Relaxed point defects in NiPdSi2 (P21/m)

Each is one defect in a periodic cell, named by the atoms that it adds and removes. Nearby atoms may have rearranged, and its site needn't be the most stable one. Unless it was free, the lattice is the bulk crystal's, which may come from another functional.

Hg in place of one Si atom (HgNi16Pd16Si31), relaxed in PBEsol:
64
Lattice="-5.2932 6.8071 -5.8179 -5.2932 -6.8071 -5.8179 -5.3875 -6.8071 5.8202" pbc="T T T"
Si -9.037 -0.874 -9.172
Si -12.277 -2.626 -8.293
Ni -10.774 -1.037 -7.752
Ni -10.654 -4.228 -7.62
Pd -7.892 -0.972 -6.988
Pd -7.892 2.673 -6.988
Pd -13.326 -4.295 -6.92
Pd -7.988 -4.227 -6.929
Hg -9.753 0.851 -6.404
Si -15.13 -5.956 -6.254
Si -9.774 -5.956 -6.3
Si -9.781 -2.519 -6.289
Si -6.13 -0.833 -5.355
Si -6.13 2.534 -5.355
Si -11.487 -4.261 -5.325
Si -6.154 -4.239 -5.322
Pd -7.943 -5.956 -4.701
Pd -7.956 -2.522 -4.682
Pd -13.298 -5.956 -4.649
Pd -7.832 0.851 -4.592
Ni -10.613 -5.956 -3.996
Ni -5.272 -5.956 -3.996
Ni -10.586 -2.548 -4.007
Ni -5.276 -2.514 -4.023
Ni -5.214 0.851 -3.997
Ni -5.276 4.216 -4.023
Si -9.052 -7.655 -3.385
Si -9.052 -4.258 -3.385
Si -3.743 -4.232 -3.354
Si -3.706 -0.864 -3.362
Si -9.079 -0.808 -3.358
Si -3.706 2.566 -3.362
Si -12.213 -9.406 -2.478
Si -12.213 -2.507 -2.478
Si -6.984 -2.48 -2.475
Si -12.257 -5.956 -2.407
Si -6.914 -5.956 -2.45
Si -6.847 0.851 -2.406
Ni -5.481 -4.069 -1.934
Ni -10.714 -11.079 -1.787
Ni -10.679 -7.658 -1.823
Ni -10.679 -4.254 -1.823
Ni -5.36 -0.877 -1.802
Ni -10.714 -0.833 -1.787
Pd -8.043 -7.666 -1.135
Pd -8.043 -4.246 -1.135
Pd -2.695 -0.879 -1.111
Pd -8.033 -0.811 -1.102
Si -9.826 -9.368 -0.473
Si -9.796 -5.956 -0.488
Si -4.488 -2.586 -0.471
Si -9.826 -2.545 -0.473
Si -6.221 -7.675 0.483
Si -6.221 -4.238 0.483
Si -0.861 -0.866 0.496
Si -6.194 -0.844 0.492
Pd -7.99 -9.37 1.119
Pd -7.985 -5.956 1.139
Pd -2.663 -2.583 1.136
Pd -7.99 -2.542 1.119
Ni -5.293 -2.557 1.811
Ni -5.371 -5.956 1.918
Si -3.786 -4.297 2.46
Si -7.001 -5.956 3.417
